Relaxed point defects in IrAu15Al32 (Im-3m)

Each is one defect in a periodic cell, named by the atoms that it adds and removes. Nearby atoms may have rearranged, and its site needn't be the most stable one. Unless it was free, the lattice is the bulk crystal's, which may come from another functional.

One interstitial H atom (Al32Au15HIr), relaxed in r2SCAN with the lattice free:
49
Lattice="5.9772 6.0233 -6.0234 5.9773 6.0233 6.0233 5.9771 -6.0235 6.0234" pbc="T T T"
Al 4.507 4.49 -1.489
Al 7.494 4.502 -1.507
Al 7.494 7.507 -1.507
Au 3 2.982 0.01
Au 8.997 3.012 0.01
Au 6.002 6.004 0.01
Au 8.997 8.997 0.009
Al 1.442 1.424 1.453
Al 4.493 1.475 1.504
Al 7.524 1.481 1.51
Al 10.523 1.509 1.538
Al 4.507 4.49 1.509
Al 7.494 4.502 1.526
Al 10.484 4.505 1.524
Al 7.494 7.507 1.526
Al 10.484 7.503 1.524
Al 10.523 10.5 1.538
Au 3 -0.019 3.01
Au 8.997 -0.019 3.04
Au 6.012 2.97 2.999
Au 11.989 3.015 3.044
Au 8.977 6.004 3.032
Au 11.989 8.993 3.044
Al 4.507 -1.518 4.518
Al 7.494 -1.535 4.53
Al 4.507 1.48 4.518
Al 7.494 1.497 4.53
Al 10.484 1.496 4.534
Al 4.546 4.476 4.505
Al 10.471 4.51 4.539
Al 13.501 4.504 4.532
Al 10.471 7.498 4.539
Al 13.502 7.505 4.532
Al 7.419 4.561 4.59
Al 7.419 7.447 4.59
Au 6.002 -0.019 6.033
Au 8.977 3.004 6.033
Au 11.998 6.004 6.033
H 16.224 6.004 6.033
Ir 17.84 6.004 6.033
Al 7.494 -1.535 7.536
Al 7.494 1.497 7.536
Al 10.484 1.496 7.532
Al 10.471 4.51 7.527
Al 13.501 4.504 7.533
Al 7.419 4.561 7.476
Au 8.997 -0.019 9.025
Au 11.989 3.015 9.022
Al 10.523 1.509 10.528
